Relaxed surfaces of CdSe (F-43m)

Miller indices refer to the conventional cell with roughly a = 6.1 Å. A slab's termination, or an adsorbate's site, needn't be the most stable one. Unless it was free, the lattice is the bulk crystal's, which may come from another functional.

A (110) slab (7 Cd and 7 Se atoms), relaxed in r2SCAN+rVV10:
14
Lattice="4.3142 0 0 0 6.1013 0 0 0 27.3227" pbc="T T F"
Se 2.157 1.58 6.989
Cd 0 0.364 7.713
Cd 2.157 2.948 9.225
Se 0 4.485 9.387
Se 2.157 1.469 11.466
Cd 0 6.032 11.543
Cd 2.157 2.947 13.661
Se 0 4.48 13.661
Cd 0 6.032 15.779
Se 2.157 1.469 15.857
Se 0 4.485 17.936
Cd 2.157 2.948 18.098
Cd 0 0.364 19.61
Se 2.157 1.58 20.334

A (100) slab (10 Cd and 10 Se atoms), relaxed in r2SCAN+rVV10:
20
Lattice="6.1013 0 0 0 6.1013 0 0 0 29.6331" pbc="T T F"
Cd 0 0 8.534
Se 1.733 1.73 8.653
Se 4.368 4.372 8.653
Cd 3.051 0 10.225
Cd 0 3.051 10.216
Se 4.604 1.503 11.766
Se 1.497 4.598 11.766
Cd 3.051 3.051 13.245
Cd 0 0 13.337
Se 1.558 1.525 14.817
Se 4.543 4.576 14.817
Cd 0 3.051 16.297
Cd 3.051 0 16.388
Se 4.604 1.547 17.868
Se 1.497 4.554 17.868
Cd 0 0 19.417
Cd 3.051 3.051 19.408
Se 1.733 1.321 20.98
Se 4.368 4.78 20.98
Cd 0 3.051 21.099

A (331) slab (11 Cd and 11 Se atoms), relaxed in r2SCAN+rVV10 with the first 8 atoms held:
22
Lattice="4.3142 0 0 2.1571 9.4027 0 0 0 28.7272" pbc="T T F"
Cd 4.314 0.99 11.739
Se 4.314 5.939 12.789
Cd 2.157 4.454 13.139
Se 0 0 14.189
Cd 4.314 7.918 14.539
Se 2.157 3.464 15.588
Cd 4.314 1.98 15.938
Se 4.314 6.928 16.988
Se 2.157 1.476 7.113
Cd 4.314 0.485 8.063
Se 4.314 4.944 8.397
Cd 2.157 3.514 8.807
Cd 4.314 6.758 10.173
Se 2.157 8.312 10.151
Se 2.157 2.48 11.41
Cd 2.157 5.454 17.233
Se 4.314 0.896 18.391
Cd 4.314 8.814 18.829
Cd 4.314 3.15 19.539
Se 2.157 4.533 19.875
Cd 2.157 6.893 20.993
Se 4.314 8.206 21.412

A (211) slab (13 Cd and 13 Se atoms), relaxed in r2SCAN+rVV10 with the first 10 atoms held:
26
Lattice="4.3142 0 0 0 10.5677 0 0 0 29.325" pbc="T T F"
Se 0 4.403 12.172
Cd 0 7.045 12.172
Se 2.157 0.881 13.417
Cd 2.157 3.523 13.417
Cd 0 0 14.662
Se 0 7.926 14.662
Se 2.157 4.403 15.908
Cd 2.157 7.045 15.908
Se 0 0.881 17.153
Cd 0 3.523 17.153
Se 0.001 7.575 6.904
Se 2.159 4.042 8.208
Cd 2.158 6.619 8.189
Cd 4.312 9.542 8.333
Cd 0.002 3.753 9.593
Se 4.31 0.912 9.862
Se 2.158 7.803 10.758
Cd 2.152 10.434 11.03
Se 2.275 7.887 18.419
Cd 2.16 10.55 18.442
Se 0.421 4.361 19.659
Cd 0.118 7.041 19.76
Cd 2.744 2.939 20.341
Se 1.433 0.847 20.861
Cd 2.386 9.196 21.796
Se 0.17 7.818 22.255
